Relaxed structures from a DFT study of these cases:
- solid Mo(C9H14Si)2 (C9H14Si has SMILES C[Si](C)(C)c1ccccc1); molecular crystal, 4 formula units per primitive cell, hypothetical packing copied from the Cr analogue
- gaseous Mo(C9H14Si)2 (C9H14Si has SMILES C[Si](C)(C)c1ccccc1); 4 formula units per primitive cell, hypothetical packing copied from the Cr analogue

They can include metastable forms, forms that only their symmetry keeps from distorting, and reference structures, such as a clean host or a free molecule. Many lattices were held, and may come from another functional.

The crystal (Mo(C9H14Si)2), relaxed in rev-vdW-DF2 with the lattice free:
{"group": "P2_12_12_1", "cell": {"a": 6.351, "b": 16.884, "c": 17.227}, "sites": [["C", "4a", 0.0026, 0.1277, 0.5248], ["C", "4a", 0.021, 0.5162, 0.7779], ["C", "4a", 0.0369, 0.5737, 0.1456], ["C", "4a", 0.0561, 0.5812, 0.7268], ["C", "4a", 0.0761, 0.7554, 0.8684], ["C", "4a", 0.0844, 0.4518, 0.0156], ["C", "4a", 0.1062, 0.1382, 0.7887], ["C", "4a", 0.1149, 0.2019, 0.9567], ["C", "4a", 0.1242, 0.2479, 0.5954], ["C", "4a", 0.1513, 0.9744, 0.9518], ["C", "4a", 0.1588, 0.9373, 0.1993], ["C", "4a", 0.1624, 0.1848, 0.5426], ["C", "4a", 0.1772, 0.0071, 0.6847], ["C", "4a", 0.1945, 0.8729, 0.251], ["C", "4a", 0.1977, 0.6365, 0.9379], ["C", "4a", 0.2201, 0.3128, 0.8209], ["C", "4a", 0.2312, 0.7548, 0.6559], ["C", "4a", 0.2377, 0.6997, 0.8853], ["H", "4a", 0.0051, 0.9439, 0.1712], ["H", "4a", 0.0057, 0.1568, 0.9798], ["H", "4a", 0.0139, 0.0294, 0.3112], ["H", "4a", 0.0164, 0.4268, 0.9621], ["H", "4a", 0.0271, 0.1316, 0.3362], ["H", "4a", 0.0614, 0.9214, 0.9343], ["H", "4a", 0.0675, 0.8301, 0.2605], ["H", "4a", 0.0708, 0.4069, 0.0619], ["H", "4a", 0.0957, 0.993, 0.0097], ["H", "4a", 0.1008, 0.2552, 0.9933], ["H", "4a", 0.1056, 0.8042, 0.828], ["H", "4a", 0.1069, 0.2949, 0.3582], ["H", "4a", 0.1112, 0.7016, 0.3186], ["H", "4a", 0.1149, 0.0218, 0.9099], ["H", "4a", 0.148, 0.4741, 0.789], ["H", "4a", 0.1636, 0.2921, 0.1341], ["H", "4a", 0.1727, 0.3341, 0.7631], ["H", "4a", 0.1763, 0.4061, 0.4496], ["H", "4a", 0.1818, 0.8198, 0.016], ["H", "4a", 0.2014, 0.362, 0.8626], ["H", "4a", 0.2044, 0.9574, 0.6452], ["H", "4a", 0.2103, 0.5772, 0.1477], ["H", "4a", 0.2112, 0.5876, 0.6998], ["H", "4a", 0.2235, 0.821, 0.4633], ["H", "4a", 0.2271, 0.2332, 0.2168], ["H", "4a", 0.2359, 0.1915, 0.1216], ["H", "4a", 0.2465, 0.5377, 0.5056], ["H", "4a", 0.2493, 0.2904, 0.6079], ["Mo", "4a", 0.0523, 0.1314, 0.6575], ["Si", "4a", 0.0542, 0.2265, 0.8524], ["Si", "4a", 0.0574, 0.0449, 0.4542]]}

A free molecule (18 C, 28 H, 1 Mo and 2 Si atoms), relaxed in rev-vdW-DF2:
49
pbc="F F F"
H 2.106 -4.507 -1.916
H 0.544 -3.871 -2.468
H 1.025 -3.679 -0.765
H 3.476 -2.885 -4.229
H 3.261 -1.119 -4.309
H 1.9 -2.197 -4.692
H 4.455 -2.647 -1.255
H 3.492 -1.724 -0.071
H 4.314 -0.884 -1.406
H -4.455 2.647 1.255
H -4.314 0.884 1.406
H -3.492 1.724 0.071
H -3.476 2.885 4.229
H -1.9 2.197 4.692
H -3.261 1.119 4.309
H -2.106 4.507 1.916
H -1.025 3.679 0.765
H -0.544 3.871 2.468
H -1.506 2.363 -1.301
H 1.506 -2.363 1.301
H -2.364 0.092 -1.97
H 0.97 2.734 -1.031
H -0.97 -2.734 1.031
H 2.364 -0.092 1.97
H -0.771 -1.787 -2.365
H 2.571 0.862 -1.424
H -2.571 -0.862 1.424
H 0.771 1.787 2.365
C 1.398 -3.671 -1.801
C 2.769 -2.064 -4.028
C 3.762 -1.798 -1.136
C -3.762 1.798 1.136
C -2.769 2.064 4.028
C -1.398 3.671 1.801
C -0.805 1.543 -1.482
C 0.805 -1.543 1.482
C -1.29 0.263 -1.865
C 0.592 1.754 -1.335
C -0.592 -1.754 1.335
C 1.29 -0.263 1.865
C -0.376 -0.803 -2.095
C 1.501 0.684 -1.566
C -1.501 -0.684 1.566
C 0.376 0.803 2.095
C 1.038 -0.618 -1.949
C -1.038 0.618 1.949
Si 2.241 -2.04 -2.219
Si -2.241 2.04 2.219
Mo 0 0 0

A free molecule (18 C, 28 H, 1 Mo and 2 Si atoms), relaxed in rev-vdW-DF2:
49
pbc="F F F"
H 3.208 -0.625 -4.017
H 3.894 -1.313 -2.532
H 3.054 0.256 -2.474
H 1.683 -3.35 -4.418
H 0.558 -3.917 -3.159
H 2.31 -3.946 -2.861
H 0.171 -0.618 -4.532
H -0.111 0.321 -3.043
H -0.97 -1.213 -3.31
H -3.606 0.623 3.663
H -2.053 1.32 4.164
H -2.089 -0.251 3.33
H -3.087 3.906 0.916
H -2.582 3.945 2.62
H -4.2 3.339 2.186
H -4.482 0.6 0.71
H -3.032 -0.335 0.256
H -3.408 1.195 -0.571
H 0.408 -1.826 3.154
H 3.172 1.841 0.019
H 2.773 -1.738 2.277
H -1.513 -1.874 1.527
H 2.585 1.761 2.473
H 1.325 1.874 -1.693
H 3.201 -1.667 -0.173
H -1.097 -1.782 -0.926
H 0.204 1.681 3.191
H -1.059 1.773 -0.985
C 3.04 -0.745 -2.934
C 1.498 -3.369 -3.331
C -0.006 -0.697 -3.447
C -2.552 0.747 3.366
C -3.143 3.362 1.873
C -3.426 0.683 0.404
C 0.597 -1.802 2.078
C 2.126 1.813 0.336
C 1.93 -1.764 1.581
C -0.484 -1.844 1.156
C 1.793 1.779 1.72
C 1.081 1.846 -0.627
C 2.168 -1.738 0.181
C -0.242 -1.792 -0.243
C 0.431 1.749 2.123
C -0.278 1.79 -0.219
C 1.093 -1.725 -0.768
C -0.639 1.727 1.169
Si 1.407 -1.626 -2.619
Si -2.439 1.622 1.704
Mo 0.79 0.003 0.7

A free molecule (18 C, 28 H, 1 Mo and 2 Si atoms), relaxed in rev-vdW-DF2:
49
pbc="F F F"
H -0.562 -4.194 -2.993
H -1.952 -3.962 -1.915
H -0.303 -3.702 -1.3
H -1.933 -2.211 -5.009
H -2.324 -0.556 -4.482
H -3.257 -1.931 -3.851
H 1.033 -1.802 -4.096
H 1.395 -1.225 -2.448
H 0.635 -0.136 -3.632
H 0.849 4.379 2.639
H 0.491 3.018 3.718
H -0.439 3.222 2.215
H 4.261 1.808 2.09
H 3.426 2.04 3.642
H 3.851 3.451 2.642
H 2.315 3.966 -0.037
H 1.07 2.818 -0.595
H 2.785 2.347 -0.59
H -2.782 1.515 1.823
H 0.027 -3.296 1.579
H -3.504 -0.897 1.648
H -1.345 2.509 0.009
H -0.655 -1.792 3.487
H 1.525 -2.392 -0.232
H -2.776 -2.288 -0.282
H -0.594 1.121 -1.916
H 0.12 0.571 3.561
H 2.291 -0.024 -0.179
C -0.956 -3.569 -2.176
C -2.248 -1.602 -4.146
C 0.663 -1.176 -3.268
C 0.563 3.315 2.66
C 3.495 2.409 2.606
C 2.014 2.906 -0.036
C -2.468 0.905 0.972
C 0.372 -2.26 1.615
C -2.884 -0.452 0.866
C -1.669 1.467 -0.061
C -0.002 -1.413 2.697
C 1.23 -1.751 0.603
C -2.477 -1.236 -0.247
C -1.243 0.671 -1.158
C 0.457 -0.069 2.74
C 1.665 -0.399 0.638
C -1.627 -0.708 -1.274
C 1.279 0.483 1.703
Si -1.036 -1.766 -2.711
Si 1.831 2.28 1.73
Mo -0.607 -0.393 0.75
